Relaxed point defects in AgAlP2S6 (Fdd2)

Each is one defect in a periodic cell, named by the atoms that it adds and removes. Nearby atoms may have rearranged, and its site needn't be the most stable one. Unless it was free, the lattice is the bulk crystal's, which may come from another functional.

Al in place of one P atom (Ag6Al7P11S36, charge -2), loosely relaxed in r2SCAN+rVV10:
60
Lattice="0 -10.7668 0 0 -5.3834 10.3682 -11.5963 -5.3834 0" pbc="T T T"
Ag -7.729 -10.785 0.018
S -7.622 -13.541 0.105
S -3.791 -8.188 0.126
S -7.844 -8.087 0.144
S -0.144 -8.006 0.143
Ag -3.857 -5.39 0.053
S -3.985 -2.574 0.1
S -11.55 -8.068 0.18
Ag -11.524 -16.08 0.482
Al -5.799 -13.444 1.686
Al -1.953 -8.116 1.731
Al -9.76 -8.006 1.746
S -9.399 -5.7 1.846
S -9.669 -10.511 1.925
S -1.907 -5.672 1.935
S -5.863 -5.092 1.939
S -5.719 -11.034 1.966
S -2.068 -10.465 2.009
S -4.054 -13.599 3.418
S -7.522 -13.318 3.404
S -7.892 -8.263 3.52
S -0.316 -8.168 3.471
S -11.334 -8.093 3.504
S -3.744 -7.894 3.457
P -6.844 -11.426 3.598
P -0.821 -10.164 3.641
P -8.621 -10.139 3.599
P -3 -6.023 3.592
P -4.755 -4.717 3.583
Al -10.477 -16.847 3.717
Ag -9.747 -13.504 5.138
Ag -1.816 -13.296 5.056
Ag -5.827 -8.086 5.216
S -5.698 -16.016 5.306
S -5.907 -10.925 5.337
S -9.544 -10.784 5.307
S -2.059 -5.444 5.296
S -1.85 -10.615 5.393
S -9.649 -16.063 5.588
Al -11.559 -16.102 6.874
Al -3.855 -16.11 6.869
Al -7.749 -10.857 6.901
S -3.928 -13.709 7.121
S -7.807 -8.409 7.119
S -3.823 -7.783 7.103
S -11.539 -18.541 7.163
S -7.652 -13.25 7.178
S -0.13 -8.31 7.223
S -5.638 -16.303 8.594
S -2.155 -15.993 8.609
S -9.424 -10.962 8.623
S -5.966 -10.62 8.641
S -1.795 -10.931 8.66
P -4.931 -7.42 8.745
S -10.019 -15.991 8.848
P -2.838 -14.102 8.773
P -8.772 -12.871 8.814
P -1.07 -12.806 8.789
P -6.689 -8.741 8.759
P -10.62 -14.073 8.856

Al in place of one P atom (Ag6Al7P11S36, charge -1, atomic moments summing to 0.7 μB), loosely relaxed in r2SCAN+rVV10:
60
Lattice="0 -10.7668 0 0 -5.3834 10.3682 -11.5963 -5.3834 0" pbc="T T T"
Ag -7.692 -10.765 0.008
S -7.628 -13.541 0.092
S -3.786 -8.167 0.141
S -7.836 -8.056 0.132
Ag -3.861 -5.389 0.054
S -3.983 -2.59 0.09
S -11.546 -8.075 0.207
S -0.126 -8.013 0.162
Ag -11.554 -16.118 0.403
Al -5.801 -13.458 1.664
Al -1.946 -8.099 1.739
Al -9.723 -8.017 1.748
S -9.447 -5.69 1.816
S -9.658 -10.511 1.901
S -1.881 -5.667 1.949
S -5.864 -5.107 1.933
S -5.715 -11.047 1.959
S -2.065 -10.453 2.009
S -4.068 -13.598 3.406
S -7.532 -13.328 3.399
S -7.886 -8.275 3.511
S -0.308 -8.184 3.537
S -11.298 -8.111 3.546
S -3.703 -7.888 3.483
P -6.837 -11.442 3.59
P -8.611 -10.153 3.581
P -2.985 -6.006 3.6
P -4.758 -4.72 3.578
Al -10.485 -16.835 3.713
P -0.837 -10.179 3.651
Ag -9.711 -13.481 5.134
Ag -1.859 -13.327 5.051
Ag -5.802 -8.08 5.23
S -5.698 -16.019 5.303
S -5.91 -10.928 5.328
S -9.56 -10.806 5.289
S -2.05 -5.397 5.305
S -1.867 -10.663 5.391
S -9.673 -16.009 5.59
Al -3.859 -16.101 6.872
Al -7.744 -10.845 6.891
Al 0 -10.72 6.903
S -3.929 -13.695 7.137
S -7.81 -8.407 7.099
S -3.813 -7.774 7.097
S -11.528 -18.535 7.174
S -7.696 -13.258 7.157
S -0.133 -8.31 7.234
S -5.642 -16.308 8.596
S -2.162 -15.988 8.633
S -9.45 -10.953 8.604
S -5.984 -10.629 8.628
S -1.778 -10.929 8.683
P -6.695 -8.741 8.745
P -4.93 -7.426 8.739
P -2.837 -14.094 8.789
P -8.793 -12.854 8.81
P -1.057 -12.811 8.807
S -10.005 -15.989 8.852
P -10.626 -14.083 8.869

Al in place of one P atom (Ag6Al7P11S36, charge +1, atomic moments summing to 0.7 μB), loosely relaxed in r2SCAN+rVV10:
60
Lattice="0 -10.7668 0 0 -5.3834 10.3682 -11.5963 -5.3834 0" pbc="T T T"
S -7.602 -13.607 0.019
S -7.598 -8.087 0.011
Ag -3.838 -5.367 0.071
S -3.969 -2.597 0.13
S -3.864 -8.132 0.175
S -11.346 -7.827 0.178
S -0.21 -8.168 0.304
Al -9.317 -7.873 1.556
Al -5.838 -13.447 1.65
S -9.228 -5.572 1.67
S -5.971 -10.989 1.762
Al -2.122 -8.236 1.789
S -5.798 -5.119 1.928
S -9.993 -10.13 2.033
S -1.737 -5.816 2.024
S -2.681 -10.548 2.143
S -7.682 -13.25 3.307
S -4.128 -13.53 3.419
P -7.016 -11.343 3.449
S -0.317 -12.455 3.457
S -0.172 -9.02 3.469
Al -10.257 -16.231 3.58
P -8.788 -10.026 3.623
S -8.105 -8.103 3.606
P -4.703 -4.688 3.577
P -1.401 -10.696 3.674
S -3.535 -7.875 3.675
P -2.884 -5.951 3.659
S -5.943 -10.823 5.111
Ag -5.759 -8.03 5.219
S -5.645 -16.029 5.293
S -9.593 -10.748 5.349
Ag -9.497 -13.496 5.419
S -1.964 -5.315 5.369
Ag -1.924 -13.45 5.485
S -9.597 -16.09 5.643
S -2.031 -10.756 5.617
Al -7.631 -10.776 6.792
Al -3.831 -16.116 6.893
Al -11.53 -16.128 6.954
S -7.721 -8.356 7.046
S -7.495 -13.206 7.091
S -3.712 -7.759 7.122
S -3.956 -13.704 7.21
S -0.057 -8.317 7.221
S -11.463 -18.546 7.313
S -5.848 -10.604 8.493
S -5.57 -16.309 8.594
S -9.267 -10.933 8.565
S -2.159 -15.978 8.735
P -8.616 -12.84 8.721
P -6.607 -8.743 8.684
P -4.854 -7.427 8.748
P -10.505 -14.005 8.849
S -1.679 -10.92 8.843
S -9.995 -15.95 8.939
P -2.862 -14.094 8.86
P -1.058 -12.835 8.912
Ag -7.748 -16.254 10.133
Ag -11.288 -10.622 10.296

Al in place of one S atom (Ag6Al7P12S35, charge +1), loosely relaxed in r2SCAN+rVV10:
60
Lattice="0 -10.7668 0 0 -5.3834 10.3682 -11.5963 -5.3834 0" pbc="T T T"
Ag -11.505 -15.974 0.104
S -7.644 -13.523 0.102
Ag -4.17 -5.589 0.111
S -7.693 -8.041 0.161
S -11.417 -7.948 0.234
S -0.067 -7.932 0.155
S -3.995 -2.631 0.247
Al -1.91 -8.315 1.615
Al -5.894 -13.452 1.742
Al -9.437 -7.824 1.666
S -5.916 -10.992 1.918
S -2.019 -5.578 1.909
S -1.969 -10.657 1.964
S -9.592 -5.548 2.023
S -6.052 -5.13 2
S -10.176 -10.076 2.27
S -3.865 -8.033 3.128
S -7.761 -13.221 3.393
S -0.263 -8.258 3.357
S -4.248 -13.679 3.531
P -7.058 -11.342 3.539
P -3.195 -6.189 3.48
P -0.818 -10.198 3.591
S -8.021 -8.108 3.604
P -4.919 -4.805 3.637
Al -0.9 -4.132 3.583
P -10.671 -16.935 3.706
P -8.799 -9.966 3.774
Ag -1.488 -13.134 5.197
S -6.032 -10.834 5.238
S -2.09 -5.88 5.162
Ag -9.628 -13.453 5.293
S -5.72 -16.191 5.397
S -9.757 -16.051 5.372
S -1.795 -10.574 5.36
Ag -5.587 -8.193 5.359
S -9.64 -10.618 5.498
Al -11.541 -16.047 6.917
S -3.665 -13.778 6.91
Al -7.714 -10.732 6.943
Al -3.778 -5.424 6.865
S -7.728 -8.296 7.133
S -11.32 -18.475 7.18
S -7.601 -13.146 7.18
S -0.015 -8.252 7.248
S -3.696 -7.826 7.234
S -1.946 -16.016 8.507
P -2.641 -14.128 8.624
S -1.69 -10.901 8.627
S -5.889 -10.537 8.57
S -5.416 -16.251 8.688
S -9.889 -15.918 8.803
P -8.68 -12.785 8.84
P -0.935 -12.764 8.755
S -9.311 -10.874 8.775
P -6.632 -8.661 8.78
P -10.513 -14.005 8.895
P -4.826 -7.416 8.862
Ag -7.63 -16.178 10.038
S -3.65 -13.607 10.343

Al in place of one S atom (Ag6Al7P12S35, charge +3), relaxed in r2SCAN+rVV10:
60
Lattice="0 -10.7668 0 0 -5.3834 10.3682 -11.5963 -5.3834 0" pbc="T T T"
S -7.594 -13.571 0.069
Ag -0.118 -10.657 0.069
S -3.769 -8.262 0.216
Ag -3.966 -5.474 0.151
S -3.911 -2.578 0.188
S -0.08 -8.061 0.352
Al -9.377 -7.81 1.334
Al -5.816 -13.42 1.65
Al -1.967 -8.208 1.837
S -5.973 -10.98 1.864
S -1.878 -5.68 1.9
S -9.777 -5.676 2.021
S -5.949 -5.051 2
S -2.151 -10.656 2.076
S -10.286 -9.849 2.169
S -7.801 -8.061 3.215
S -7.878 -13.197 3.307
S -4.237 -13.493 3.509
P -7.121 -11.36 3.479
P -8.708 -9.806 3.547
P -3.004 -5.918 3.532
S -3.65 -7.828 3.572
P -4.823 -4.651 3.624
P -10.748 -17.085 3.715
P -0.977 -10.416 3.686
S -0.302 -8.513 3.667
Al -11.319 -8.774 4.065
S -6.109 -10.725 5.139
Ag -9.508 -13.912 5.179
S -9.809 -10.054 5.269
S -1.935 -5.336 5.255
S -9.759 -16.483 5.401
S -5.664 -16.016 5.377
Ag -1.891 -13.635 5.369
S -1.84 -11.084 5.443
Ag -5.747 -7.95 5.366
Al -3.826 -16.095 6.93
S -7.656 -13.098 6.909
Al -11.563 -16.289 7.019
Al -7.561 -10.706 7.015
S -0.032 -8.48 7.022
S -7.692 -8.313 7.127
S -3.667 -7.742 7.149
S -3.828 -13.668 7.2
S -11.379 -18.664 7.401
S -9.376 -10.883 8.548
S -2.068 -16.004 8.624
P -8.739 -12.792 8.578
S -5.806 -10.566 8.572
S -5.491 -16.269 8.658
S -9.837 -15.979 8.745
P -10.526 -14.077 8.689
S -1.643 -10.962 8.79
P -6.554 -8.68 8.761
P -4.778 -7.393 8.809
P -2.76 -14.127 8.884
P -0.983 -12.856 8.98
Ag -7.657 -16.208 10.11
S -7.668 -13.376 10.239
S -11.409 -13.301 10.357

Al in place of one S atom (Ag6Al7P12S35, charge -1), relaxed in r2SCAN+rVV10:
60
Lattice="0 -10.7668 0 0 -5.3834 10.3682 -11.5963 -5.3834 0" pbc="T T T"
S -3.753 -8.241 0.031
Ag -7.556 -10.717 0.081
S -0.122 -7.991 0.136
Ag -3.918 -5.451 0.085
Ag -11.486 -16.151 0.238
S -7.651 -13.517 0.182
S -11.544 -8.118 0.174
S -7.901 -7.925 0.155
S -4.002 -2.639 0.166
Al -1.96 -8.16 1.655
Al -9.707 -7.993 1.743
Al -5.81 -13.505 1.757
S -9.561 -10.607 1.844
S -1.948 -5.727 1.929
S -5.631 -11.078 2.044
S -1.937 -10.566 1.973
S -5.929 -5.166 1.965
S -9.545 -5.542 2.059
S -3.788 -8.027 3.303
S -0.265 -8.183 3.407
S -4.098 -13.713 3.467
S -7.513 -13.307 3.502
P -8.578 -10.141 3.535
S -7.932 -8.23 3.529
Al 0 -2.931 3.486
P -6.8 -11.424 3.65
P -0.826 -10.118 3.634
P -3.059 -6.16 3.568
P -4.803 -4.822 3.607
P -10.63 -16.795 3.735
Ag -9.777 -13.335 5.145
Ag -1.713 -13.455 5.216
S -9.588 -10.668 5.247
Ag -5.774 -8.129 5.216
S -5.725 -16.135 5.342
S -2.103 -5.752 5.294
S -9.745 -15.958 5.417
S -5.915 -10.869 5.398
S -1.84 -10.551 5.353
Al -7.786 -10.738 6.912
Al -0.019 -10.653 6.895
Al -3.841 -5.443 6.862
S -3.814 -13.776 7.001
S -11.469 -18.457 7.153
S -7.73 -13.134 7.172
S -7.823 -8.331 7.173
S -0.153 -8.243 7.168
S -3.837 -7.847 7.187
S -2.071 -16.027 8.563
S -9.53 -10.859 8.631
S -1.79 -10.913 8.649
S -5.587 -16.303 8.659
S -9.947 -15.905 8.694
P -2.751 -14.133 8.693
S -6.055 -10.602 8.68
P -10.647 -14.022 8.803
P -8.851 -12.759 8.808
P -1.018 -12.777 8.777
P -6.733 -8.708 8.83
P -4.939 -7.447 8.823

Al in place of one S atom (Ag6Al7P12S35, charge -3), loosely relaxed in r2SCAN+rVV10:
60
Lattice="0 -10.7668 0 0 -5.3834 10.3682 -11.5963 -5.3834 0" pbc="T T T"
S -7.614 -13.612 0.015
S -3.98 -2.521 0.023
Ag -7.787 -10.39 0.124
S -7.589 -7.754 0.053
S -3.773 -8.289 0.194
S -0.15 -8.285 0.206
Al -0.352 -2.687 0.792
Al -9.476 -7.851 1.461
Al -5.812 -13.427 1.57
S -5.78 -11.027 1.825
Al -1.911 -8.222 1.8
S -9.769 -10.931 1.914
S -1.837 -5.767 1.939
S -5.786 -5.093 1.857
S -9.611 -16.328 2.233
S -2.103 -10.544 2.242
S -3.951 -13.586 3.289
S -7.411 -13.373 3.375
S -8.091 -8.373 3.362
P -6.85 -11.437 3.501
P -8.746 -10.317 3.465
S -3.733 -7.896 3.49
P -4.681 -4.683 3.501
S -0.242 -8.239 3.562
P -2.956 -6.03 3.585
P -10.741 -16.829 3.84
P -0.925 -10.123 3.828
S -11.49 -7.905 3.987
Ag -5.918 -7.987 5.124
S -5.667 -15.942 5.219
S -5.864 -10.825 5.172
Ag -2.171 -13.051 5.295
S -9.537 -10.813 5.274
S -2.054 -5.416 5.291
S -9.749 -16.164 5.501
Ag -9.735 -13.491 5.646
S -1.828 -10.5 5.611
Al -3.887 -16.081 6.836
Al -7.67 -10.878 6.789
S -7.484 -13.194 7.046
S -7.769 -8.385 7.014
S -3.834 -7.727 7.047
Al -11.444 -16.039 7.166
S -3.943 -13.647 7.163
S -11.527 -18.515 7.26
S -0.069 -8.349 7.379
S -5.679 -16.262 8.517
S -9.287 -10.904 8.516
S -5.836 -10.566 8.47
S -2.203 -15.997 8.589
P -8.776 -12.898 8.715
P -6.661 -8.73 8.667
P -4.95 -7.371 8.688
S -9.795 -15.967 8.812
P -2.827 -14.098 8.804
P -1.011 -12.857 8.915
S -1.656 -10.949 8.951
P -10.754 -13.999 9.309
Ag -11.551 -11.299 9.882
Ag -3.956 -10.977 10.336

Al in place of one S atom (Ag6Al7P12S35, charge +2, atomic moments summing to 0.6 μB), loosely relaxed in r2SCAN+rVV10:
60
Lattice="0 -10.7668 0 0 -5.3834 10.3682 -11.5963 -5.3834 0" pbc="T T T"
Ag -11.592 -16.083 0.059
S -7.614 -13.464 0.145
S -0.066 -7.982 0.08
Ag -4.347 -5.842 0.104
S -7.715 -8.132 0.249
S -3.966 -2.522 0.198
S -11.436 -8.057 0.287
Al -1.904 -8.351 1.54
Al -5.815 -13.372 1.731
Al -9.489 -7.959 1.7
S -2.013 -5.45 1.784
S -5.912 -10.942 2.003
S -1.98 -10.655 1.985
S -6.009 -5.043 1.967
S -9.67 -5.683 2.068
S -10.207 -10.325 2.332
S -3.784 -7.968 3.115
S -0.264 -8.194 3.291
P -3.131 -6.108 3.38
Al -0.729 -4.376 3.432
S -4.155 -13.619 3.529
S -7.673 -13.256 3.472
P -7.028 -11.364 3.626
P -0.863 -10.095 3.599
P -4.849 -4.741 3.589
S -8.246 -8.167 3.714
P -10.755 -16.834 3.781
P -8.842 -10.089 3.868
Ag -1.069 -13.052 4.737
S -1.976 -5.726 5.041
S -6.036 -10.783 5.317
S -5.667 -5.413 5.323
S -9.774 -15.994 5.392
Ag -9.576 -13.417 5.399
S -1.823 -10.554 5.352
Ag -5.716 -8.135 5.433
S -9.688 -10.721 5.595
Al -3.799 -5.353 6.846
Al -11.583 -16.026 6.946
S -3.718 -13.742 6.898
Al -7.712 -10.738 7.041
S -11.369 -18.462 7.107
S -7.804 -8.294 7.193
S -3.717 -7.756 7.171
S -7.554 -13.156 7.279
S -0.014 -8.24 7.294
S -1.95 -15.99 8.437
S -5.46 -16.188 8.63
P -2.677 -14.116 8.577
S -1.722 -10.907 8.623
S -5.867 -10.469 8.58
P -0.971 -12.773 8.703
S -9.897 -15.967 8.803
P -6.63 -8.599 8.802
P -4.83 -7.333 8.826
P -10.509 -14.06 8.927
P -8.67 -12.826 8.92
S -9.279 -10.906 8.902
Ag -7.629 -16.206 10.074
S -3.676 -13.68 10.338

Al in place of one S atom (Ag6Al7P12S35, charge -2, atomic moments summing to 0.4 μB), loosely relaxed in r2SCAN+rVV10:
60
Lattice="0 -10.7668 0 0 -5.3834 10.3682 -11.5963 -5.3834 0" pbc="T T T"
S -7.64 -13.595 0.037
S -7.511 -7.796 0.027
S -4 -2.548 0.052
Ag -7.848 -10.453 0.22
S -3.767 -8.261 0.174
S -0.136 -8.258 0.194
Al -0.099 -2.61 0.693
Al -9.317 -7.762 1.548
Al -5.837 -13.439 1.599
Al -1.931 -8.177 1.788
S -5.809 -11.041 1.872
S -1.866 -5.732 1.926
S -5.82 -5.094 1.878
S -9.819 -10.901 1.967
S -9.514 -16.244 2.24
S -2.113 -10.503 2.221
S -4.011 -13.58 3.335
S -7.481 -13.378 3.395
S -8.022 -8.365 3.418
P -6.893 -11.456 3.54
P -8.765 -10.291 3.503
S -3.732 -7.887 3.479
P -4.719 -4.689 3.525
S -0.234 -8.211 3.55
P -2.978 -6.014 3.582
P -10.725 -16.805 3.775
P -0.911 -10.1 3.787
S -11.496 -7.885 3.78
S -5.696 -15.976 5.238
S -5.913 -10.877 5.227
Ag -5.853 -8.061 5.203
Ag -2.106 -13.135 5.258
S -9.58 -10.761 5.31
S -2.063 -5.41 5.286
S -9.752 -16.219 5.469
Ag -9.764 -13.486 5.453
S -1.811 -10.54 5.565
Al -3.905 -16.093 6.836
Al -7.725 -10.837 6.824
Al -11.483 -16.103 7.08
S -7.62 -13.216 7.071
S -7.801 -8.384 7.052
S -3.83 -7.747 7.068
S -11.519 -18.561 7.224
S -3.953 -13.65 7.152
S -11.59 -13.77 7.322
S -5.673 -16.277 8.539
S -5.89 -10.576 8.508
S -2.203 -15.996 8.572
S -9.368 -10.94 8.582
S -9.726 -16.023 8.718
P -6.678 -8.724 8.696
P -4.949 -7.385 8.71
P -2.838 -14.102 8.785
P -8.739 -12.87 8.765
P -1.009 -12.879 8.877
S -1.623 -10.957 8.894
P -10.58 -14.133 9.131
Ag -0.033 -5.674 10.173
Ag -3.97 -10.962 10.342

P in place of one Ag atom (Ag5Al6P13S36, charge +2), loosely relaxed in r2SCAN+rVV10:
60
Lattice="0 -10.7668 0 0 -5.3834 10.3682 -11.5963 -5.3834 0" pbc="T T T"
S -7.643 -13.431 0.116
Ag -7.678 -10.664 0.14
S -3.671 -8.296 0.118
S -7.915 -7.849 0.125
Ag -3.912 -5.477 0.131
S -3.949 -2.709 0.117
S -0.009 -8.214 0.178
S -11.577 -7.957 0.191
Al -5.798 -13.456 1.68
Al -1.947 -8.18 1.775
Al -9.649 -7.976 1.768
S -5.668 -11.031 1.898
S -9.711 -10.394 1.93
S -1.886 -5.763 1.925
S -5.923 -5.116 1.884
S -1.991 -10.58 2.044
S -9.586 -5.572 2.052
S -4.059 -13.666 3.419
S -7.531 -13.256 3.424
S -7.856 -8.169 3.42
S -3.738 -7.989 3.42
P -6.803 -11.383 3.53
S -0.261 -8.247 3.532
S -11.321 -7.896 3.539
P -4.791 -4.77 3.518
P -8.565 -10.052 3.564
P -3.031 -6.105 3.562
P -10.679 -16.753 3.705
P -0.898 -10.158 3.7
S -5.826 -16.068 5.211
Ag -1.827 -13.53 5.209
Ag -9.768 -13.374 5.235
S -5.773 -10.853 5.226
Ag -5.802 -8.079 5.222
S -9.487 -10.604 5.297
S -2.111 -5.544 5.293
S -9.744 -16.155 5.414
S -1.837 -10.751 5.408
Al -7.531 -10.631 6.701
Al -4.078 -5.519 6.689
Al -11.588 -16.147 6.957
S -7.808 -8.299 7.116
S -3.786 -7.844 7.115
S -11.38 -18.592 7.173
S -3.702 -13.971 7.158
S -7.884 -12.947 7.168
S -0.209 -8.33 7.189
S -5.438 -16.308 8.661
S -9.911 -15.862 8.741
S -1.669 -11.06 8.743
S -6.153 -10.602 8.665
P -10.669 -14.001 8.81
P -0.919 -12.922 8.79
S -9.833 -10.763 8.842
P -6.724 -8.662 8.785
P -4.867 -7.482 8.786
S -1.75 -16.153 8.861
P -2.644 -14.269 8.852
P -8.949 -12.65 8.859
P -0.001 -16.121 10.334

P in place of one Ag atom (Ag5Al6P13S36, charge +1, atomic moments summing to 0.5 μB), loosely relaxed in r2SCAN+rVV10:
60
Lattice="0 -10.7668 0 0 -5.3834 10.3682 -11.5963 -5.3834 0" pbc="T T T"
S -7.642 -13.448 0.112
Ag -7.771 -10.693 0.13
S -3.689 -8.223 0.148
Ag -3.81 -5.439 0.113
S -3.943 -2.684 0.112
S -11.533 -8.357 0.243
S -7.904 -7.91 0.155
S -0.05 -7.817 0.227
Al -5.796 -13.453 1.672
Al -9.683 -8.073 1.766
Al -1.894 -8.077 1.756
S -5.701 -11.032 1.911
S -5.883 -5.111 1.888
S -9.711 -10.485 2.015
S -2.008 -10.476 1.993
S -9.574 -5.682 2.005
S -1.874 -5.667 2.009
S -4.061 -13.628 3.415
S -7.522 -13.294 3.422
S -7.878 -8.224 3.466
S -0.214 -8.228 3.522
S -11.368 -7.924 3.536
S -3.71 -7.933 3.451
P -4.793 -4.731 3.543
P -10.695 -16.784 3.635
P -6.796 -11.423 3.563
P -8.557 -10.112 3.624
P -0.887 -10.133 3.63
P -3.032 -6.045 3.614
S -5.832 -16.017 5.237
Ag -5.79 -8.09 5.203
Ag -9.732 -13.445 5.284
Ag -1.868 -13.45 5.254
S -5.771 -10.906 5.266
S -1.834 -10.71 5.344
S -2.121 -5.482 5.348
S -9.761 -16.191 5.351
S -9.479 -10.671 5.354
Al -4.079 -5.463 6.724
Al -7.539 -10.691 6.753
Al -11.593 -16.146 6.882
S -7.8 -8.329 7.109
S -3.795 -7.817 7.103
S -11.459 -18.553 7.196
S -3.759 -13.893 7.186
S -7.826 -13.027 7.206
S -0.135 -8.361 7.211
S -9.819 -15.981 8.612
S -1.758 -10.931 8.613
S -5.438 -16.295 8.682
S -6.143 -10.609 8.691
S -1.751 -16.08 8.788
P -10.625 -14.155 8.848
P -0.958 -12.762 8.839
S -9.829 -10.856 8.764
P -6.72 -8.669 8.781
P -4.868 -7.471 8.779
P -2.655 -14.139 8.863
P -8.946 -12.752 8.872
P -0.052 -5.405 10.096

P in place of one Al atom (Ag6Al5P13S36, charge +2), loosely relaxed in r2SCAN+rVV10:
60
Lattice="0 -10.7668 0 0 -5.3834 10.3682 -11.5963 -5.3834 0" pbc="T T T"
Ag -7.783 -10.822 0.109
Ag -0.002 -10.772 0.094
S -11.535 -8.231 0.123
S -7.866 -8.134 0.086
S -3.736 -8.02 0.096
S -0.065 -7.935 0.127
Ag -3.814 -5.342 0.111
S -7.643 -13.504 0.157
S -3.959 -2.665 0.161
Al -5.804 -13.468 1.736
Al -9.667 -8.152 1.693
Al -1.932 -8.009 1.699
S -5.755 -11.047 1.968
S -9.781 -10.543 1.989
S -2.005 -10.444 1.988
S -9.598 -5.722 1.987
S -1.811 -5.621 1.997
S -5.845 -5.121 1.972
S -7.982 -8.243 3.44
S -0.084 -8.227 3.434
S -11.51 -7.947 3.434
S -4.071 -13.611 3.497
S -7.533 -13.32 3.502
S -3.606 -7.919 3.453
P -10.758 -16.864 3.59
P -6.857 -11.423 3.624
P -8.645 -10.141 3.618
P -0.84 -10.077 3.588
P -2.948 -6.018 3.627
P -4.742 -4.744 3.626
Ag -1.867 -13.636 5.218
Ag -9.781 -13.245 5.229
S -5.685 -16.11 5.334
S -5.912 -10.824 5.331
Ag -5.793 -8.085 5.299
S -9.846 -16.291 5.368
S -9.586 -10.625 5.365
S -1.755 -10.65 5.368
S -2.012 -5.521 5.371
P -0.002 -10.778 6.86
Al -7.727 -10.749 6.908
Al -3.872 -5.416 6.912
S -11.5 -18.461 7.094
S -3.9 -13.731 7.106
S -7.713 -13.2 7.09
S -0.106 -8.475 7.092
S -7.82 -8.337 7.166
S -3.776 -7.829 7.169
S -9.918 -16.058 8.502
S -1.679 -10.876 8.5
S -5.55 -16.317 8.681
S -2.111 -15.963 8.698
S -9.5 -10.969 8.684
S -6.055 -10.62 8.68
P -10.576 -14.124 8.788
P -2.814 -14.075 8.761
P -8.792 -12.854 8.75
P -1.026 -12.812 8.791
P -6.705 -8.71 8.804
P -4.894 -7.458 8.806

P in place of one Al atom (Ag6Al5P13S36, charge -2), loosely relaxed in r2SCAN+rVV10:
60
Lattice="0 -10.7668 0 0 -5.3834 10.3682 -11.5963 -5.3834 0" pbc="T T T"
S -7.591 -13.555 0.134
S -3.956 -2.549 0.098
S -3.673 -8.32 0.239
S -7.753 -8.035 0.165
Ag -3.789 -5.641 0.186
S -11.418 -8.201 0.264
Ag -11.411 -5.483 0.311
Al -5.747 -13.45 1.685
Al -1.739 -8.242 1.733
Al -9.56 -8.117 1.747
S -1.753 -10.567 1.901
S -5.76 -5.135 1.862
S -5.696 -11.057 2.004
S -9.645 -10.545 1.992
S -1.708 -5.802 2.017
S -9.341 -5.717 1.984
S -3.952 -13.662 3.337
S -7.472 -13.382 3.439
S -3.679 -7.932 3.436
P -10.644 -16.805 3.527
S -7.803 -8.315 3.505
S -11.218 -7.978 3.472
P -4.668 -4.77 3.532
P -6.806 -11.492 3.628
P -8.56 -10.185 3.642
S -0.235 -8.388 3.624
P -2.919 -6.086 3.597
P -0.99 -10.321 3.951
S -2.781 -10.556 4.875
S -5.662 -16.032 5.24
Ag -5.672 -8.241 5.225
S -9.663 -16.274 5.326
S -2.06 -5.437 5.321
S -5.925 -10.968 5.39
S -9.538 -10.707 5.352
Ag -9.959 -13.385 5.48
Ag -2.539 -12.926 5.522
P -11.575 -16.192 6.242
S -0.248 -12.935 6.83
Al -3.865 -16.118 6.867
Al -7.747 -10.819 6.951
S -7.8 -8.379 7.141
S -3.8 -7.77 7.118
S -7.714 -13.215 7.173
S -4.151 -13.73 7.287
S -0.122 -7.93 7.362
S -2.058 -15.897 8.509
S -5.629 -16.308 8.601
S -5.953 -10.61 8.625
S -9.885 -15.952 8.694
P -1.173 -12.56 8.742
P -10.606 -14.083 8.819
P -2.822 -14.058 8.796
S -9.384 -10.918 8.752
S -1.959 -10.757 8.773
P -6.665 -8.731 8.771
P -4.91 -7.416 8.763
P -8.776 -12.854 8.863
Ag -7.87 -16.238 10.268
S -0.055 -13.309 10.298

P in place of one Al atom (Ag6Al5P13S36, charge +1, atomic moments summing to 0.7 μB), loosely relaxed in r2SCAN+rVV10:
60
Lattice="0 -10.7668 0 0 -5.3834 10.3682 -11.5963 -5.3834 0" pbc="T T T"
Ag -11.594 -16.156 0.072
Ag -7.778 -10.804 0.1
S -11.513 -8.227 0.117
S -7.853 -8.073 0.106
S -3.752 -8.087 0.116
S -0.089 -7.939 0.122
Ag -3.817 -5.363 0.101
S -7.637 -13.523 0.173
S -3.964 -2.645 0.175
Al -5.802 -13.467 1.748
Al -9.671 -8.129 1.684
Al -1.931 -8.035 1.691
S -5.744 -11.047 1.981
S -9.76 -10.533 1.98
S -2.003 -10.463 1.951
S -9.598 -5.703 1.952
S -1.835 -5.632 1.988
S -5.855 -5.119 1.981
S -7.968 -8.233 3.437
S -0.117 -8.232 3.405
S -11.48 -7.942 3.404
S -4.072 -13.622 3.511
S -7.53 -13.31 3.513
S -3.624 -7.93 3.45
P -10.744 -16.845 3.571
P -6.852 -11.412 3.631
P -8.637 -10.128 3.614
P -0.856 -10.095 3.57
P -2.959 -6.033 3.622
P -4.747 -4.754 3.632
Ag -1.849 -13.618 5.241
Ag -9.786 -13.274 5.249
S -9.808 -16.292 5.316
S -5.687 -16.118 5.342
S -5.911 -10.814 5.34
S -1.793 -10.649 5.315
Ag -5.798 -8.085 5.312
S -9.579 -10.625 5.355
S -2.02 -5.524 5.36
P -0.001 -10.779 6.838
Al -7.734 -10.75 6.915
Al -3.867 -5.411 6.919
S -11.526 -18.529 7.105
S -3.922 -13.744 7.12
S -7.688 -13.185 7.108
S -0.081 -8.407 7.101
S -7.819 -8.337 7.183
S -3.78 -7.825 7.184
S -9.868 -16.043 8.558
S -1.731 -10.889 8.56
S -5.564 -16.316 8.683
S -2.109 -15.969 8.673
S -9.497 -10.96 8.663
S -6.038 -10.617 8.681
P -10.559 -14.136 8.776
P -2.821 -14.082 8.771
P -8.785 -12.847 8.762
P -1.044 -12.797 8.781
P -6.7 -8.714 8.82
P -4.899 -7.452 8.822
